Relaxed structures from a DFT study of a free-standing (0001) film of 10 cation layers cut from layered hexagonal (P63/mmc) ZnO; indexed on a 3.4 × 3.4 × 4.4 Å cell, bare

They can include metastable forms, forms that only their symmetry keeps from distorting, and reference structures, such as a clean host or a free molecule. Many lattices were held, and may come from another functional. Learned potentials proposed many of the starting structures, and made any amorphous part.

A bulk crystal (ZnO), relaxed in r2SCAN+rVV10 with the lattice free:
{"group": "P6_3/mmc", "cell": {"a": 3.418, "c": 4.447}, "sites": [["O", "2d", "1/3", "2/3", 0.75], ["Zn", "2c", "1/3", "2/3", 0.25]]}

A film (10 O and 10 Zn atoms), relaxed in r2SCAN+rVV10:
20
Lattice="3.4178 0 0 1.7089 2.9599 0 0 0 34" pbc="T T F"
Zn 1.713 0.966 7.045
O 3.423 1.953 6.991
O 1.72 0.971 9.234
Zn 3.429 1.957 9.22
O 3.43 1.96 11.449
Zn 1.721 0.973 11.452
O 1.724 0.984 13.672
Zn 3.433 1.97 13.671
Zn 1.722 0.999 15.891
O 3.43 1.985 15.891
O 1.713 1.007 18.11
Zn 3.422 1.994 18.11
Zn 1.703 1.01 20.33
O 3.412 1.996 20.329
Zn 3.403 1.993 22.548
O 1.694 1.006 22.551
Zn 1.68 1.005 24.78
O 3.389 1.991 24.766
O 1.672 1.005 27.009
Zn 3.38 1.992 26.955
